Relaxed structures: P63/mmc MoSe2(0001) on Pm-3m PbTiO3(100)

5 cells of MoSe2(0001) on 3 of PbTiO3(100), with [1-100] along [011]; the film is strained by +0.7% and −3.1% in the plane and +0.9% along its normal. The learned potential PET-MAD placed the film on the substrate, for up to three pairs of terminations. DFT then relaxed up to 6 Å on each side of the interface, with the rest of the substrate held and the rest of the film rigid, and the same atoms of each slab alone.

The interface (20 Mo, 45 O, 15 Pb, 40 Se and 15 Ti atoms), relaxed in r2SCAN+rVV10:
135
Lattice="3.9296 3.9296 0 -7.8592 3.9296 0 0 0 57.6" pbc="T T F"
O -2.101 1.958 6.951
O 1.829 1.958 6.951
Pb -7.421 3.977 6.966
Pb -3.491 3.977 6.966
Pb 0.438 3.977 6.966
O -2.101 5.887 6.951
Ti -1.837 1.986 8.825
O -6.017 3.921 8.834
O -2.087 3.921 8.834
O 1.842 3.921 8.834
Ti -5.766 5.916 8.825
Ti -1.837 5.916 8.825
O -0.039 1.934 8.873
O -3.969 5.864 8.873
O -0.039 5.864 8.873
O -2.051 1.951 10.848
O 1.879 1.951 10.848
O -2.051 5.88 10.848
Pb -7.649 3.962 10.88
Pb -3.72 3.962 10.88
Pb 0.21 3.962 10.88
O -3.93 1.965 12.809
Ti -1.965 1.965 12.809
O 0 1.965 12.809
Ti 1.965 1.965 12.809
O -5.894 3.93 12.809
O -1.965 3.93 12.809
O 1.965 3.93 12.809
O -3.93 5.894 12.809
Ti -1.965 5.894 12.809
Pb 0 0 14.773
O -1.965 1.965 14.773
O 1.965 1.965 14.773
Pb -3.93 3.93 14.773
Pb 0 3.93 14.773
O -1.965 5.894 14.773
O -3.93 1.965 16.738
Ti -1.965 1.965 16.738
O 0 1.965 16.738
Ti 1.965 1.965 16.738
O -5.894 3.93 16.738
O -1.965 3.93 16.738
O 1.965 3.93 16.738
O -3.93 5.894 16.738
Ti -1.965 5.894 16.738
Pb 0 0 18.703
O -1.965 1.965 18.703
O 1.965 1.965 18.703
Pb -3.93 3.93 18.703
Pb 0 3.93 18.703
O -1.965 5.894 18.703
Ti -2.026 1.9 20.624
Ti 1.898 1.905 20.625
O 0.037 2.011 20.648
O 2.014 3.966 20.649
Ti -2.032 5.828 20.632
O -3.889 2.015 20.66
O -5.842 3.969 20.66
O -1.916 3.965 20.652
O -3.893 5.943 20.654
O -1.914 5.944 22.645
O -1.902 2.014 22.653
O 2.013 2.025 22.653
Pb -4.036 3.828 22.752
Pb -0.092 3.846 22.795
Pb -4.018 7.765 22.787
Ti -2.037 1.904 24.475
Ti -5.956 5.821 24.479
Ti -2.037 5.825 24.489
O -3.879 2.019 24.575
O 0.063 2.029 24.619
O -5.839 3.978 24.575
O -1.898 3.985 24.595
O 2.028 3.992 24.614
O -3.875 5.959 24.591
Se -0.398 0.498 27.487
Se -2.733 2.834 27.485
Se 0.388 3.641 27.485
Se -5.137 5.235 27.483
Se -1.974 5.988 27.473
Mo -4.579 3.389 29.124
Mo -1.43 4.169 29.149
Mo -3.798 6.537 29.145
Mo 0.909 1.821 29.165
Mo 1.71 4.949 29.166
Se -0.397 0.487 30.832
Se -2.765 2.858 30.811
Se 0.38 3.64 30.835
Se -5.11 5.205 30.809
Se -1.965 6.004 30.801
Se -0.985 2.259 34.153
Se 2.159 3.045 34.153
Se -6.487 3.831 34.153
Se -3.343 4.617 34.153
Se -0.199 5.402 34.153
Mo 0.839 1.724 35.825
Mo -4.663 3.296 35.825
Mo -1.519 4.082 35.825
Mo 1.625 4.868 35.825
Mo -3.877 6.44 35.825
Se -0.986 2.259 37.498
Se 2.158 3.045 37.498
Se -6.487 3.831 37.498
Se -3.343 4.617 37.498
Se -0.2 5.402 37.498
Se 0.85 1.735 40.771
Se -4.652 3.307 40.771
Se -1.508 4.093 40.771
Se 1.636 4.879 40.771
Se -3.866 6.451 40.771
Mo -0.974 2.27 42.442
Mo 2.17 3.056 42.442
Mo -6.476 3.842 42.442
Mo -3.332 4.628 42.442
Mo -0.188 5.414 42.442
Se 0.851 1.735 44.113
Se -4.65 3.307 44.113
Se -1.507 4.093 44.113
Se 1.637 4.879 44.113
Se -3.864 6.451 44.113
Se -0.99 2.261 47.41
Se 2.154 3.047 47.41
Se -6.491 3.833 47.41
Se -3.348 4.619 47.41
Se -0.204 5.405 47.41
Mo 0.834 1.727 49.073
Mo -4.667 3.299 49.073
Mo -1.524 4.085 49.073
Mo 1.62 4.87 49.073
Mo -3.882 6.442 49.073
Se -0.989 2.261 50.741
Se 2.155 3.047 50.741
Se -6.49 3.833 50.741
Se -3.346 4.619 50.741
Se -0.203 5.405 50.741

The strained slab of P63/mmc MoSe2(0001) alone (20 Mo and 40 Se atoms), relaxed in r2SCAN+rVV10:
60
Lattice="3.9296 3.9296 0 -7.8592 3.9296 0 0 0 38.4" pbc="T T F"
Se -0.38 0.522 7.586
Se -2.738 2.879 7.586
Se 0.406 3.665 7.586
Se -5.096 5.237 7.586
Se -1.952 6.023 7.586
Mo 0.941 1.842 9.254
Mo -4.561 3.414 9.254
Mo -1.417 4.2 9.254
Mo 1.726 4.986 9.254
Mo -3.775 6.558 9.254
Se -0.38 0.522 10.92
Se -2.738 2.88 10.92
Se 0.406 3.665 10.92
Se -5.095 5.237 10.92
Se -1.952 6.023 10.92
Se -0.95 2.304 14.188
Se 2.194 3.09 14.188
Se -6.451 3.876 14.188
Se -3.308 4.662 14.188
Se -0.164 5.448 14.188
Mo 0.874 1.77 15.86
Mo -4.627 3.341 15.86
Mo -1.484 4.128 15.86
Mo 1.66 4.913 15.86
Mo -3.841 6.485 15.86
Se -0.95 2.304 17.533
Se 2.193 3.09 17.533
Se -6.452 3.876 17.533
Se -3.308 4.662 17.533
Se -0.165 5.448 17.533
Se 0.885 1.781 20.806
Se -4.617 3.353 20.806
Se -1.473 4.138 20.806
Se 1.671 4.924 20.806
Se -3.831 6.496 20.806
Mo -0.939 2.315 22.477
Mo 2.205 3.101 22.477
Mo -6.44 3.887 22.477
Mo -3.297 4.673 22.477
Mo -0.153 5.459 22.477
Se 0.886 1.781 24.148
Se -4.615 3.352 24.148
Se -1.471 4.138 24.148
Se 1.672 4.924 24.148
Se -3.829 6.496 24.148
Se -0.955 2.306 27.445
Se 2.189 3.092 27.445
Se -6.456 3.878 27.445
Se -3.312 4.664 27.445
Se -0.169 5.45 27.445
Mo 0.869 1.772 29.108
Mo -4.632 3.344 29.108
Mo -1.489 4.13 29.108
Mo 1.655 4.916 29.108
Mo -3.846 6.487 29.108
Se -0.954 2.306 30.776
Se 2.19 3.092 30.776
Se -6.455 3.878 30.776
Se -3.311 4.664 30.776
Se -0.168 5.45 30.776

The interface (20 Mo, 45 O, 15 Pb, 40 Se and 15 Ti atoms), relaxed in r2SCAN+rVV10:
135
Lattice="3.9296 3.9296 0 -7.8592 3.9296 0 0 0 57.6" pbc="T T F"
O -3.872 2.022 6.765
O 0.057 2.022 6.765
O -5.832 3.98 6.769
O -1.902 3.98 6.769
O 2.028 3.98 6.769
O -3.872 5.951 6.765
Ti -2.044 1.895 6.909
Ti 1.885 1.895 6.909
Ti -2.044 5.824 6.909
Pb -4.052 3.829 8.6
Pb -0.122 3.828 8.6
Pb 3.807 3.828 8.6
O -1.912 2.011 8.733
O -5.841 5.941 8.733
O -1.912 5.941 8.733
O -3.887 2.012 10.732
O 0.043 2.012 10.732
O -5.838 3.965 10.733
O -1.908 3.965 10.733
O 2.021 3.965 10.733
O -3.887 5.941 10.732
Ti -2.035 1.903 10.754
Ti 1.895 1.903 10.754
Ti -2.035 5.833 10.754
Pb 0 0 12.674
O -1.965 1.965 12.674
O 1.965 1.965 12.674
Pb -3.93 3.93 12.674
Pb 0 3.93 12.674
O -1.965 5.894 12.674
O -3.93 1.965 14.639
Ti -1.965 1.965 14.639
O 0 1.965 14.639
Ti 1.965 1.965 14.639
O -5.894 3.93 14.639
O -1.965 3.93 14.639
O 1.965 3.93 14.639
O -3.93 5.894 14.639
Ti -1.965 5.894 14.639
Pb 0 0 16.604
O -1.965 1.965 16.604
O 1.965 1.965 16.604
Pb -3.93 3.93 16.604
Pb 0 3.93 16.604
O -1.965 5.894 16.604
O -3.93 1.965 18.569
Ti -1.965 1.965 18.569
O 0 1.965 18.569
Ti 1.965 1.965 18.569
O -5.894 3.93 18.569
O -1.965 3.93 18.569
O 1.965 3.93 18.569
O -3.93 5.894 18.569
Ti -1.965 5.894 18.569
O -2.019 2.029 20.531
O 1.914 2.035 20.527
Pb -3.778 3.817 20.493
Pb 0.13 3.791 20.494
O -2.025 5.942 20.533
Pb -3.836 7.686 20.501
O -0.003 2.148 22.516
O -2.178 3.959 22.463
O 1.951 3.996 22.535
Ti -5.837 5.779 22.546
O -3.987 6.032 22.467
Ti -1.892 1.884 22.551
O -5.958 3.938 22.574
Ti -1.884 5.814 22.554
O -0.041 5.875 22.611
O 1.972 2.129 24.424
O -1.902 2.186 24.428
Pb 0.188 3.605 24.392
Pb -3.575 3.76 24.42
O -2.234 5.804 24.429
Pb -3.84 7.468 24.396
Se 0.373 1.549 27.605
Se -5.131 3.111 27.608
Se -1.978 3.898 27.609
Se 1.17 4.691 27.613
Se -4.342 6.251 27.611
Mo -1.445 2.079 29.28
Mo 1.696 2.862 29.277
Mo -6.95 3.651 29.276
Mo -3.805 4.431 29.278
Mo -0.662 5.221 29.276
Se 0.377 1.542 30.948
Se -5.128 3.113 30.946
Se -1.982 3.901 30.947
Se 1.162 4.686 30.947
Se -4.339 6.256 30.945
Se -1.441 2.085 34.196
Se 1.703 2.871 34.196
Se -6.942 3.657 34.196
Se -3.798 4.443 34.196
Se -0.655 5.229 34.196
Mo 0.383 1.551 35.869
Mo -5.118 3.123 35.869
Mo -1.974 3.909 35.869
Mo 1.169 4.695 35.869
Mo -4.332 6.267 35.869
Se -1.441 2.085 37.541
Se 1.703 2.871 37.541
Se -6.943 3.657 37.541
Se -3.799 4.443 37.541
Se -0.655 5.229 37.541
Se 0.394 1.562 40.814
Se -5.107 3.134 40.814
Se -1.964 3.92 40.814
Se 1.18 4.706 40.814
Se -4.321 6.278 40.814
Mo -1.43 2.097 42.485
Mo 1.714 2.882 42.485
Mo -6.931 3.668 42.485
Mo -3.787 4.454 42.485
Mo -0.644 5.24 42.485
Se 0.396 1.562 44.157
Se -5.106 3.134 44.157
Se -1.962 3.92 44.157
Se 1.182 4.706 44.157
Se -4.32 6.277 44.157
Se -1.445 2.088 47.453
Se 1.698 2.874 47.453
Se -6.947 3.659 47.453
Se -3.803 4.445 47.453
Se -0.659 5.231 47.453
Mo 0.379 1.553 49.116
Mo -5.123 3.125 49.116
Mo -1.979 3.911 49.116
Mo 1.165 4.697 49.116
Mo -4.337 6.269 49.116
Se -1.444 2.087 50.784
Se 1.7 2.873 50.784
Se -6.946 3.659 50.784
Se -3.802 4.445 50.784
Se -0.658 5.231 50.784
